Relaxed structures from a DFT study of As substituting for Si at the Σ7 (321)[-111] symmetric tilt grain boundary in diamond-cubic Si

They can include metastable forms and reference structures, such as a clean host or a free molecule. Learned potentials proposed many of the starting structures, and made any amorphous part.

A periodic cell (AsSi251), relaxed in r2SCAN:
252
Lattice="12.5729 -5.8805 0 3.1432 11.7609 0 0 0 30.6674" pbc="T T T"
Si 6.684 -1.776 0.159
Si 3.543 4.104 0.158
Si 12.971 4.105 0.159
Si 5.888 0.25 0.956
Si 2.741 6.129 0.951
Si 12.173 6.13 0.954
Si 3.567 0.427 1.095
Si 12.995 0.425 1.092
Si 9.852 6.307 1.092
Si 13.017 -3.337 1.234
Si 9.872 2.544 1.235
Si 6.732 8.427 1.232
Si 2.78 2.524 1.689
Si 12.209 2.521 1.686
Si 9.067 8.402 1.688
Si 9.795 -1.376 2.04
Si 6.656 4.504 2.039
Si 3.514 10.389 2.042
Si 12.126 -1.384 2.205
Si 8.987 4.499 2.21
Si 5.844 10.378 2.211
Si 12.258 -5.078 2.735
Si 9.118 0.802 2.737
Si 5.979 6.683 2.732
Si 6.792 0.821 2.994
Si 3.654 6.7 2.985
Si 13.077 6.703 2.99
Si 9.048 -2.966 3.618
Si 5.908 2.915 3.617
Si 2.754 8.786 3.605
Si 6.703 -2.933 3.811
Si 3.562 2.944 3.816
Si 12.985 2.951 3.81
Si 3.557 -0.884 4.371
Si 12.983 -0.894 4.368
Si 5.931 -0.827 4.446
Si 9.845 4.995 4.371
Si 2.777 5.056 4.425
Si 12.213 5.058 4.443
Si 0.437 1.219 4.996
Si 9.863 1.221 5.004
Si 6.731 7.101 4.993
Si 12.204 1.2 5.14
Si 2.773 1.203 5.158
Si 9.068 7.085 5.155
Si 3.601 9.284 5.746
Si 12.214 -2.579 5.808
Si 9.856 -2.529 5.787
Si 6.717 3.347 5.786
Si 9.08 3.307 5.806
Si 5.953 9.181 5.811
Si 9.068 -0.439 6.515
Si 5.946 5.447 6.516
Si 15.346 5.455 6.527
Si 6.71 -0.411 6.605
Si 3.594 5.405 6.578
Si 12.99 5.475 6.602
Si 9.058 -4.178 7.276
Si 3.566 1.646 7.325
Si 12.919 1.649 7.333
Si 5.919 1.699 7.277
Si 9.847 7.527 7.329
As 2.774 7.575 7.273
Si 12.996 -2.153 7.992
Si 5.928 -2.114 8.027
Si 9.854 3.729 7.993
Si 2.773 3.758 8.039
Si 12.207 3.785 8.033
Si 6.721 9.62 7.996
Si 0.424 -0.034 8.732
Si 9.847 -0.038 8.726
Si 6.713 5.836 8.732
Si 2.784 -0.056 8.758
Si 12.21 -0.074 8.77
Si 9.073 5.821 8.757
Si 9.843 -3.755 9.446
Si 12.199 -3.826 9.437
Si 6.703 2.124 9.447
Si 9.061 2.054 9.435
Si 5.932 7.933 9.425
Si 3.578 8.01 9.507
Si 6.7 -1.675 10.206
Si 3.562 4.196 10.21
Si 12.98 4.208 10.213
Si 9.049 -1.683 10.253
Si 5.91 4.195 10.254
Si 2.753 10.093 10.251
Si 3.579 0.36 10.936
Si 12.999 0.36 10.943
Si 5.937 0.463 10.906
Si 9.862 6.242 10.936
Si 2.781 6.323 10.913
Si 12.219 6.349 10.908
Si 12.976 -3.418 11.607
Si 2.772 2.461 11.589
Si 9.83 2.462 11.608
Si 12.199 2.466 11.59
Si 6.685 8.343 11.607
Si 9.06 8.346 11.583
Si 9.011 4.542 12.349
Si 5.867 10.422 12.348
Si 12.149 -1.342 12.353
Si 9.824 -1.266 12.485
Si 6.686 4.613 12.485
Si 3.543 10.494 12.485
Si 6.725 0.927 13.085
Si 3.585 6.811 13.087
Si 13.009 6.808 13.086
Si 12.224 -5.019 13.174
Si 9.083 0.861 13.176
Si 5.942 6.74 13.174
Si 6.84 -2.998 13.684
Si 3.701 2.883 13.685
Si 13.128 2.884 13.687
Si 9.123 -2.901 14.058
Si 5.984 2.979 14.059
Si 2.838 8.861 14.059
Si 5.897 -0.941 14.181
Si 2.753 4.938 14.177
Si 12.184 4.94 14.182
Si 3.628 -1.653 14.46
Si 13.057 -1.656 14.462
Si 9.915 4.227 14.461
Si 13.007 -3.96 15.168
Si 9.863 1.923 15.169
Si 6.72 7.804 15.168
Si 2.743 1.777 15.491
Si 12.172 1.776 15.492
Si 9.029 7.657 15.491
Si 3.542 -0.249 16.289
Si 12.972 -0.249 16.289
Si 9.827 5.631 16.289
Si 5.863 -0.425 16.424
Si 2.721 5.458 16.421
Si 12.149 5.456 16.425
Si 8.983 -2.543 16.568
Si 5.841 3.337 16.568
Si 2.697 9.218 16.569
Si 6.647 -2.521 17.02
Si 3.504 3.361 17.018
Si 12.933 3.359 17.02
Si 12.203 -4.504 17.375
Si 9.06 1.377 17.375
Si 5.917 7.257 17.375
Si 9.871 -4.497 17.544
Si 6.728 1.383 17.543
Si 3.585 7.264 17.543
Si 9.742 -0.802 18.07
Si 6.598 5.079 18.069
Si 3.455 10.96 18.07
Si 2.638 -0.819 18.325
Si 12.067 -0.82 18.326
Si 8.924 5.061 18.326
Si 12.953 -2.914 18.952
Si 9.809 2.967 18.953
Si 6.666 8.847 18.952
Si 2.727 2.936 19.143
Si 12.157 2.934 19.145
Si 9.013 8.815 19.145
Si 5.87 0.888 19.706
Si 2.726 6.768 19.706
Si 12.156 6.768 19.706
Si 3.499 0.828 19.777
Si 12.929 0.827 19.778
Si 9.785 6.707 19.778
Si 8.992 -1.221 20.334
Si 5.849 4.659 20.333
Si 15.278 4.659 20.334
Si 6.653 -1.204 20.49
Si 3.509 4.677 20.489
Si 12.939 4.677 20.49
Si 9.781 -3.305 21.14
Si 12.142 -3.349 21.122
Si 8.999 2.532 21.122
Si 6.638 2.576 21.14
Si 5.855 8.412 21.122
Si 3.494 8.456 21.14
Si 0.358 0.439 21.849
Si 9.788 0.439 21.849
Si 6.645 6.319 21.849
Si 2.717 0.415 21.937
Si 12.147 0.414 21.938
Si 9.004 6.295 21.938
Si 12.938 -1.696 22.61
Si 9.795 4.185 22.61
Si 6.651 10.066 22.609
Si 5.864 -1.643 22.663
Si 2.721 4.238 22.662
Si 12.15 4.238 22.663
Si 9 -3.731 23.327
Si 5.857 2.15 23.327
Si 2.713 8.03 23.327
Si 3.502 2.116 23.36
Si 12.932 2.116 23.36
Si 9.789 7.997 23.36
Si 9.006 0.042 24.063
Si 6.644 0.062 24.09
Si 3.501 5.942 24.089
Si 5.863 5.923 24.063
Si 12.931 5.942 24.09
Si 15.292 5.923 24.063
Si 9.795 -2.052 24.767
Si 12.154 -2.123 24.78
Si 6.652 3.828 24.767
Si 9.011 3.758 24.781
Si 5.867 9.638 24.781
Si 3.508 9.709 24.767
Si 2.726 1.68 25.54
Si 12.155 1.68 25.541
Si 9.012 7.56 25.54
Si 12.949 -4.196 25.587
Si 9.806 1.685 25.587
Si 6.663 7.566 25.587
Si 3.49 -0.46 26.24
Si 12.919 -0.461 26.239
Si 9.776 5.42 26.239
Si 5.848 -0.359 26.268
Si 2.705 5.521 26.267
Si 12.135 5.522 26.268
Si 6.651 -2.461 26.92
Si 9.022 -2.459 26.94
Si 3.509 3.419 26.921
Si 5.879 3.421 26.94
Si 12.938 3.419 26.921
Si 2.736 9.302 26.941
Si 9.843 -4.54 27.682
Si 6.701 1.341 27.682
Si 3.558 7.221 27.68
Si 12.169 -4.613 27.817
Si 9.026 1.268 27.818
Si 5.883 7.149 27.817
Si 2.699 -0.924 28.42
Si 12.129 -0.926 28.418
Si 8.986 4.956 28.419
Si 9.771 -0.859 28.509
Si 6.628 5.022 28.508
Si 3.485 10.902 28.51
Si 2.583 2.999 29.02
Si 12.013 2.999 29.02
Si 8.869 8.881 29.02
Si 12.872 -2.978 29.391
Si 9.729 2.903 29.392
Si 6.586 8.784 29.39
Si 3.527 0.943 29.519
Si 12.956 0.942 29.516
Si 9.812 6.824 29.517
Si 5.797 1.655 29.794
Si 2.653 7.535 29.791
Si 12.083 7.535 29.793
Si 8.993 -1.922 30.502
Si 5.851 3.959 30.502
Si 2.706 9.837 30.502

A periodic cell (AsSi251), relaxed in r2SCAN:
252
Lattice="12.5729 -5.8805 0 3.1432 11.7609 0 0 0 30.6674" pbc="T T T"
Si 6.685 -1.776 0.159
Si 3.542 4.103 0.158
Si 12.972 4.103 0.162
Si 5.89 0.25 0.956
Si 2.745 6.129 0.953
Si 12.172 6.129 0.955
Si 3.568 0.425 1.092
Si 12.998 0.423 1.091
Si 9.851 6.306 1.092
Si 13.018 -3.337 1.235
Si 9.872 2.544 1.236
Si 6.73 8.424 1.233
Si 2.781 2.52 1.687
Si 12.208 2.515 1.688
Si 9.066 8.401 1.687
Si 9.796 -1.377 2.043
Si 6.653 4.504 2.04
Si 3.514 10.388 2.036
Si 12.127 -1.382 2.209
Si 8.984 4.499 2.21
Si 5.846 10.377 2.21
Si 12.26 -5.079 2.735
Si 9.117 0.8 2.736
Si 5.977 6.682 2.734
Si 6.79 0.819 2.997
Si 3.652 6.699 2.988
Si 13.079 6.703 2.989
Si 9.045 -2.967 3.617
Si 5.906 2.914 3.617
Si 2.768 8.795 3.61
Si 6.699 -2.935 3.811
Si 3.56 2.942 3.81
Si 12.999 2.964 3.805
Si 3.556 -0.888 4.373
Si 12.998 -0.903 4.372
Si 5.927 -0.83 4.444
Si 9.84 4.996 4.371
Si 2.792 5.05 4.437
Si 12.21 5.06 4.439
Si 0.439 1.221 4.995
Si 9.846 1.222 5.008
Si 6.72 7.101 4.998
Si 12.187 1.198 5.092
Si 2.776 1.204 5.157
Si 9.058 7.086 5.156
Si 12.215 -2.582 5.803
Si 9.856 -2.535 5.786
Si 6.71 3.349 5.787
Si 9.069 3.309 5.804
Si 3.573 9.243 5.775
Si 5.935 9.182 5.81
Si 9.059 -0.445 6.513
Si 5.926 5.445 6.515
Si 15.358 5.448 6.516
Si 6.703 -0.414 6.604
Si 3.567 5.448 6.597
Si 13.002 5.478 6.59
Si 9.056 -4.184 7.279
Si 3.564 1.64 7.329
As 12.993 1.646 7.33
Si 5.919 1.696 7.276
Si 9.845 7.524 7.327
Si 2.846 7.573 7.273
Si 13.007 -2.16 7.982
Si 5.921 -2.116 8.026
Si 9.834 3.729 7.992
Si 2.784 3.759 8.028
Si 12.177 3.834 8.048
Si 6.711 9.615 7.994
Si 0.424 -0.036 8.728
Si 9.83 -0.038 8.724
Si 6.702 5.839 8.73
Si 2.784 -0.061 8.758
Si 12.184 -0.112 8.795
Si 9.067 5.824 8.759
Si 9.845 -3.754 9.445
Si 12.2 -3.823 9.435
Si 6.694 2.125 9.447
Si 9.052 2.055 9.439
Si 5.918 7.935 9.428
Si 3.558 8.011 9.464
Si 6.697 -1.676 10.205
Si 3.558 4.2 10.207
Si 12.992 4.204 10.221
Si 9.049 -1.686 10.256
Si 5.905 4.196 10.255
Si 2.766 10.086 10.257
Si 3.577 0.36 10.935
Si 13.013 0.369 10.947
Si 5.934 0.463 10.907
Si 9.86 6.241 10.936
Si 2.795 6.34 10.909
Si 12.217 6.347 10.902
Si 12.979 -3.419 11.606
Si 2.775 2.463 11.588
Si 9.828 2.462 11.609
Si 12.198 2.466 11.592
Si 6.688 8.342 11.605
Si 9.059 8.345 11.586
Si 12.15 -1.343 12.346
Si 5.867 10.422 12.348
Si 9.008 4.543 12.35
Si 9.826 -1.265 12.485
Si 6.683 4.614 12.484
Si 3.543 10.497 12.488
Si 6.724 0.928 13.085
Si 3.584 6.81 13.088
Si 13.012 6.807 13.083
Si 12.227 -5.018 13.175
Si 9.082 0.861 13.178
Si 5.942 6.741 13.175
Si 6.843 -2.997 13.684
Si 3.701 2.884 13.686
Si 13.131 2.885 13.689
Si 9.126 -2.902 14.058
Si 5.983 2.979 14.059
Si 2.841 8.861 14.06
Si 5.899 -0.941 14.181
Si 2.757 4.94 14.181
Si 12.184 4.94 14.181
Si 3.629 -1.654 14.46
Si 13.06 -1.65 14.459
Si 9.915 4.227 14.461
Si 13.007 -3.955 15.168
Si 9.864 1.924 15.17
Si 6.721 7.804 15.169
Si 2.743 1.778 15.491
Si 12.172 1.778 15.493
Si 9.03 7.658 15.491
Si 3.541 -0.248 16.288
Si 12.972 -0.248 16.289
Si 9.829 5.632 16.289
Si 5.863 -0.424 16.424
Si 2.721 5.457 16.424
Si 12.15 5.457 16.424
Si 8.983 -2.543 16.568
Si 5.841 3.337 16.569
Si 2.698 9.218 16.569
Si 6.647 -2.521 17.021
Si 3.505 3.36 17.021
Si 12.934 3.361 17.021
Si 12.204 -4.503 17.375
Si 9.06 1.377 17.376
Si 5.918 7.257 17.375
Si 9.872 -4.496 17.544
Si 6.728 1.383 17.544
Si 3.586 7.264 17.544
Si 9.742 -0.801 18.07
Si 6.599 5.079 18.07
Si 3.456 10.961 18.07
Si 2.638 -0.819 18.325
Si 12.068 -0.819 18.325
Si 8.925 5.061 18.326
Si 12.953 -2.913 18.953
Si 9.81 2.967 18.953
Si 6.667 8.848 18.952
Si 2.727 2.935 19.145
Si 12.157 2.935 19.145
Si 9.014 8.815 19.145
Si 5.87 0.887 19.707
Si 2.727 6.768 19.706
Si 12.156 6.769 19.706
Si 3.499 0.827 19.778
Si 12.929 0.827 19.778
Si 9.786 6.708 19.779
Si 8.993 -1.221 20.334
Si 5.849 4.659 20.334
Si 15.279 4.66 20.334
Si 6.653 -1.204 20.49
Si 3.51 4.677 20.49
Si 12.94 4.677 20.49
Si 9.782 -3.305 21.141
Si 12.142 -3.349 21.122
Si 8.999 2.532 21.122
Si 6.638 2.575 21.14
Si 5.856 8.412 21.122
Si 3.495 8.456 21.14
Si 0.359 0.439 21.849
Si 9.789 0.439 21.85
Si 6.646 6.319 21.849
Si 2.718 0.414 21.938
Si 12.148 0.415 21.938
Si 9.005 6.295 21.938
Si 12.939 -1.696 22.61
Si 9.795 4.185 22.61
Si 6.652 10.065 22.61
Si 5.865 -1.643 22.663
Si 2.721 4.238 22.662
Si 12.151 4.238 22.663
Si 9.001 -3.731 23.327
Si 5.857 2.149 23.327
Si 2.714 8.03 23.327
Si 3.503 2.116 23.36
Si 12.933 2.117 23.361
Si 9.79 7.996 23.36
Si 9.006 0.042 24.063
Si 6.645 0.062 24.09
Si 3.502 5.942 24.09
Si 5.863 5.923 24.063
Si 12.931 5.942 24.09
Si 15.293 5.923 24.063
Si 9.795 -2.052 24.767
Si 12.154 -2.123 24.781
Si 6.652 3.828 24.767
Si 9.011 3.757 24.781
Si 5.868 9.638 24.781
Si 3.509 9.709 24.767
Si 2.726 1.68 25.54
Si 12.156 1.68 25.541
Si 9.013 7.56 25.541
Si 12.95 -4.195 25.587
Si 9.806 1.685 25.588
Si 6.663 7.565 25.587
Si 3.49 -0.461 26.239
Si 12.92 -0.461 26.239
Si 9.777 5.419 26.24
Si 5.849 -0.359 26.267
Si 2.706 5.521 26.267
Si 12.135 5.521 26.268
Si 6.652 -2.462 26.921
Si 9.022 -2.459 26.941
Si 3.509 3.419 26.92
Si 5.879 3.421 26.94
Si 12.939 3.419 26.922
Si 2.736 9.302 26.94
Si 9.844 -4.54 27.682
Si 6.701 1.34 27.682
Si 3.558 7.221 27.681
Si 12.169 -4.612 27.817
Si 9.027 1.268 27.818
Si 5.884 7.148 27.817
Si 2.7 -0.925 28.418
Si 12.13 -0.926 28.419
Si 8.986 4.955 28.42
Si 9.771 -0.859 28.509
Si 6.628 5.022 28.509
Si 3.485 10.903 28.508
Si 2.583 2.998 29.02
Si 12.013 2.999 29.023
Si 8.87 8.88 29.02
Si 12.873 -2.977 29.391
Si 9.729 2.903 29.393
Si 6.586 8.784 29.391
Si 3.528 0.942 29.517
Si 12.957 0.942 29.516
Si 9.813 6.824 29.516
Si 5.798 1.654 29.794
Si 2.654 7.534 29.793
Si 12.084 7.534 29.794
Si 8.994 -1.922 30.503
Si 5.851 3.958 30.501
Si 2.708 9.838 30.5

A periodic cell (AsSi251), relaxed in r2SCAN:
252
Lattice="12.5729 -5.8805 0 3.1432 11.7609 0 0 0 30.6674" pbc="T T T"
Si 6.686 -1.777 0.159
Si 3.543 4.103 0.157
Si 12.972 4.104 0.159
Si 5.887 0.249 0.955
Si 2.745 6.129 0.954
Si 12.174 6.129 0.955
Si 3.566 0.424 1.091
Si 12.998 0.424 1.096
Si 9.853 6.305 1.093
Si 13.02 -3.338 1.234
Si 9.875 2.545 1.234
Si 6.734 8.424 1.235
Si 2.782 2.52 1.686
Si 12.21 2.521 1.687
Si 9.07 8.402 1.69
Si 9.797 -1.375 2.042
Si 6.656 4.504 2.04
Si 3.514 10.383 2.041
Si 12.128 -1.387 2.209
Si 8.987 4.497 2.21
Si 5.845 10.376 2.209
Si 12.258 -5.078 2.732
Si 9.116 0.803 2.734
Si 5.978 6.682 2.735
Si 6.792 0.82 2.991
Si 3.653 6.704 2.987
Si 13.079 6.7 2.992
Si 9.052 -2.969 3.616
Si 5.908 2.913 3.616
Si 2.763 8.793 3.617
Si 6.702 -2.935 3.815
Si 3.562 2.945 3.808
Si 12.991 2.949 3.809
Si 3.562 -0.892 4.368
Si 12.999 -0.869 4.365
Si 5.931 -0.826 4.441
Si 9.844 4.993 4.371
Si 2.793 5.054 4.435
Si 12.213 5.054 4.442
Si 0.444 1.205 4.999
Si 9.861 1.224 4.997
Si 6.722 7.102 4.998
Si 2.781 1.2 5.148
Si 12.2 1.21 5.151
Si 9.06 7.082 5.155
Si 12.197 -2.584 5.741
Si 9.842 -2.529 5.796
Si 9.075 3.307 5.805
Si 6.715 3.35 5.785
Si 3.577 9.231 5.783
Si 5.935 9.187 5.806
Si 9.062 -0.433 6.512
Si 5.929 5.44 6.517
Si 15.351 5.436 6.511
Si 6.705 -0.414 6.603
Si 3.568 5.481 6.591
Si 12.993 5.463 6.602
Si 9.053 -4.19 7.272
Si 3.564 1.626 7.321
Si 5.92 1.701 7.274
Si 13 1.653 7.314
Si 9.844 7.524 7.327
Si 2.779 7.584 7.274
Si 5.925 -2.116 8.025
As 13 -2.144 7.993
Si 9.854 3.732 7.991
Si 2.852 3.762 8.022
Si 12.206 3.764 8.028
Si 6.715 9.61 7.992
Si 0.43 -0.051 8.716
Si 9.83 -0.045 8.727
Si 6.706 5.842 8.729
Si 2.787 -0.066 8.759
Si 12.184 0.006 8.783
Si 9.067 5.819 8.755
Si 9.825 -3.749 9.441
Si 6.697 2.124 9.446
Si 9.059 2.058 9.434
Si 5.919 7.935 9.434
Si 3.562 8.011 9.443
Si 12.177 -3.872 9.472
Si 6.693 -1.677 10.206
Si 3.557 4.211 10.221
Si 5.908 4.2 10.247
Si 12.987 4.206 10.203
Si 9.041 -1.68 10.259
Si 2.761 10.084 10.255
Si 3.578 0.359 10.936
Si 5.935 0.463 10.907
Si 9.861 6.243 10.932
Si 12.222 6.342 10.907
Si 2.797 6.353 10.908
Si 13.015 0.362 10.954
Si 12.985 -3.407 11.619
Si 2.778 2.463 11.589
Si 9.829 2.461 11.607
Si 12.199 2.471 11.584
Si 6.689 8.343 11.607
Si 9.059 8.345 11.587
Si 9.009 4.542 12.346
Si 12.147 -1.335 12.356
Si 5.867 10.422 12.35
Si 9.822 -1.265 12.487
Si 6.682 4.615 12.483
Si 3.543 10.497 12.483
Si 6.724 0.928 13.086
Si 3.584 6.811 13.089
Si 13.01 6.81 13.085
Si 12.224 -5.02 13.173
Si 9.081 0.863 13.177
Si 5.942 6.742 13.176
Si 6.842 -2.997 13.686
Si 3.701 2.886 13.689
Si 13.129 2.883 13.685
Si 9.124 -2.901 14.061
Si 5.984 2.98 14.059
Si 2.839 8.863 14.059
Si 5.897 -0.941 14.182
Si 2.755 4.942 14.182
Si 12.184 4.94 14.179
Si 3.628 -1.654 14.462
Si 13.06 -1.652 14.464
Si 9.913 4.228 14.459
Si 13.006 -3.956 15.168
Si 9.863 1.925 15.17
Si 6.72 7.804 15.17
Si 2.742 1.776 15.492
Si 12.172 1.778 15.491
Si 9.029 7.658 15.492
Si 3.542 -0.249 16.29
Si 12.971 -0.246 16.291
Si 9.827 5.632 16.289
Si 5.863 -0.424 16.424
Si 2.72 5.457 16.425
Si 12.149 5.456 16.423
Si 8.983 -2.542 16.57
Si 5.84 3.338 16.569
Si 2.696 9.219 16.569
Si 6.646 -2.52 17.022
Si 3.503 3.36 17.021
Si 12.933 3.36 17.021
Si 12.202 -4.504 17.375
Si 9.06 1.377 17.376
Si 5.917 7.257 17.376
Si 9.87 -4.497 17.543
Si 6.728 1.384 17.544
Si 3.585 7.265 17.544
Si 9.741 -0.801 18.071
Si 6.598 5.079 18.07
Si 3.455 10.96 18.07
Si 2.637 -0.819 18.326
Si 12.067 -0.819 18.327
Si 8.924 5.061 18.326
Si 12.952 -2.914 18.952
Si 9.809 2.967 18.953
Si 6.666 8.847 18.953
Si 2.726 2.934 19.145
Si 12.156 2.935 19.145
Si 9.013 8.815 19.146
Si 5.869 0.887 19.707
Si 2.726 6.768 19.707
Si 12.155 6.768 19.706
Si 3.499 0.827 19.779
Si 12.929 0.827 19.779
Si 9.785 6.707 19.779
Si 8.992 -1.221 20.335
Si 5.849 4.659 20.334
Si 15.279 4.659 20.334
Si 6.652 -1.204 20.49
Si 3.509 4.676 20.49
Si 12.939 4.676 20.49
Si 9.781 -3.306 21.14
Si 12.141 -3.349 21.122
Si 8.998 2.531 21.123
Si 6.638 2.575 21.141
Si 5.855 8.412 21.122
Si 3.494 8.456 21.141
Si 0.358 0.438 21.849
Si 9.788 0.438 21.85
Si 6.645 6.319 21.849
Si 2.717 0.414 21.938
Si 12.147 0.414 21.939
Si 9.004 6.294 21.938
Si 12.938 -1.696 22.61
Si 9.794 4.184 22.61
Si 6.652 10.065 22.61
Si 5.864 -1.643 22.663
Si 2.721 4.237 22.663
Si 12.15 4.237 22.663
Si 9 -3.732 23.327
Si 5.857 2.149 23.327
Si 2.713 8.03 23.327
Si 3.503 2.116 23.36
Si 12.932 2.116 23.361
Si 9.789 7.996 23.36
Si 9.006 0.042 24.064
Si 6.644 0.061 24.09
Si 3.501 5.942 24.09
Si 5.863 5.922 24.063
Si 12.931 5.942 24.09
Si 15.292 5.922 24.063
Si 9.795 -2.053 24.768
Si 12.154 -2.124 24.781
Si 6.652 3.828 24.767
Si 9.011 3.757 24.781
Si 5.867 9.637 24.781
Si 3.509 9.708 24.767
Si 2.726 1.679 25.541
Si 12.156 1.679 25.541
Si 9.012 7.56 25.541
Si 12.95 -4.196 25.587
Si 9.806 1.684 25.588
Si 6.663 7.565 25.587
Si 3.49 -0.462 26.239
Si 12.92 -0.461 26.239
Si 9.776 5.419 26.24
Si 5.849 -0.36 26.268
Si 2.705 5.521 26.268
Si 12.135 5.52 26.268
Si 6.652 -2.462 26.921
Si 9.022 -2.46 26.941
Si 3.509 3.418 26.921
Si 5.879 3.42 26.941
Si 12.938 3.417 26.922
Si 2.736 9.301 26.941
Si 9.844 -4.541 27.682
Si 6.701 1.34 27.682
Si 3.557 7.22 27.682
Si 12.17 -4.614 27.818
Si 9.027 1.267 27.818
Si 5.883 7.148 27.818
Si 2.701 -0.927 28.419
Si 12.129 -0.926 28.419
Si 8.987 4.955 28.42
Si 9.771 -0.86 28.509
Si 6.628 5.021 28.509
Si 3.486 10.901 28.509
Si 2.583 2.998 29.02
Si 12.013 2.998 29.021
Si 8.87 8.879 29.02
Si 12.873 -2.978 29.391
Si 9.729 2.903 29.392
Si 6.587 8.783 29.392
Si 3.528 0.942 29.516
Si 12.956 0.94 29.518
Si 9.814 6.823 29.517
Si 5.798 1.653 29.794
Si 2.653 7.534 29.794
Si 12.084 7.534 29.793
Si 8.994 -1.924 30.503
Si 5.851 3.957 30.502
Si 2.708 9.838 30.502
